Relaxed point defects in TaNaPd6 (P4/mmm)

Each is one defect in a periodic cell, named by the atoms that it adds and removes. Nearby atoms may have rearranged, and its site needn't be the most stable one. Unless it was free, the lattice is the bulk crystal's, which may come from another functional.

One interstitial He atom (HeNa10Pd60Ta10), relaxed in r2SCAN with the lattice free:
81
Lattice="0 0.0002 -16.4204 7.9072 -3.9538 16.4203 -3.9535 -7.9074 16.4203" pbc="T T T"
Pd 0.001 -1.978 -8.375
Na -0.059 -3.934 -6.239
Pd 1.991 -1.997 -5.894
Pd 1.972 -3.961 -3.882
Pd 0.001 -1.978 -3.889
Ta 3.955 -3.954 -2.121
Ta 0.004 -3.949 -2.102
Ta -0.001 -0.006 -2.102
Pd -1.975 -5.931 -1.955
Pd 1.973 -1.986 -1.956
Pd 1.981 -3.962 -0.063
Pd 5.929 -3.947 -0.063
Pd 0.001 -1.978 -0.055
Pd 3.947 -1.98 -0.063
Pd 0.002 -5.935 -0.048
Pd -1.972 -3.954 -0.048
Pd 2.009 -5.929 1.838
Pd 1.98 -2.008 1.838
Pd -1.975 -5.931 1.863
Ta 0.008 -3.95 1.992
Ta 3.955 -3.954 2.023
Ta 7.902 -3.958 1.992
Pd -1.982 -7.935 3.729
Pd 0.028 -5.937 3.729
Pd 3.969 -5.944 3.789
Pd 1.966 -3.968 3.789
Pd 5.944 -3.941 3.789
Pd 0.001 -1.978 3.778
Pd 2.006 -5.986 5.8
Pd 5.987 -5.904 5.8
Pd 1.923 -2.005 5.8
He -1.975 -5.931 5.923
Na 3.955 -3.954 5.993
Na -3.808 -7.777 6.095
Na -0.13 -7.764 6.095
Na -0.142 -4.086 6.095
Pd 1.978 -7.908 8.045
Pd 3.426 -5.765 8.149
Pd 5.766 -4.483 8.149
Pd 2.144 -3.426 8.149
Pd -1.722 -8.584 8.174
Pd 5.678 -7.232 8.174
Pd -1.975 -5.931 8.223
Pd 0.678 -5.678 8.174
Na 3.935 -7.969 10.182
Na -3.892 -7.928 10.182
Na 0.022 -7.848 10.182
Na 3.955 -3.955 10.315
Pd 1.958 -9.898 10.527
Pd 1.998 -5.919 10.527
Pd 5.919 -5.912 10.527
Pd -1.975 -5.931 10.721
Pd -0.006 -9.879 12.539
Pd 1.978 -7.908 12.531
Pd 3.962 -5.938 12.539
Pd 5.938 -3.947 12.539
Pd 3.939 -9.886 12.564
Pd -1.974 -7.924 12.564
Pd 5.93 -7.893 12.564
Pd 0.017 -5.93 12.564
Ta 0.007 -7.911 14.318
Ta 3.949 -7.905 14.318
Pd 1.969 -9.88 14.464
Pd 1.987 -5.936 14.464
Pd 5.936 -5.923 14.464
Pd 3.954 -9.881 16.372
Pd -1.979 -7.909 16.372
Pd 1.978 -7.908 16.366
Pd 3.963 -5.929 16.357
Pd 1.948 -9.887 18.258
Pd 5.93 -5.901 18.258
Ta 0.005 -7.915 18.413
Ta 3.951 -7.902 18.413
Pd 3.928 -9.879 20.149
Pd 5.938 -7.882 20.149
Pd -0.012 -9.873 20.21
Pd 1.978 -7.908 20.198
Pd 1.951 -9.83 22.221
Na 4.086 -8.052 22.515
Pd 0.53 -10.051 24.569
Pd 3.279 -10.138 24.594
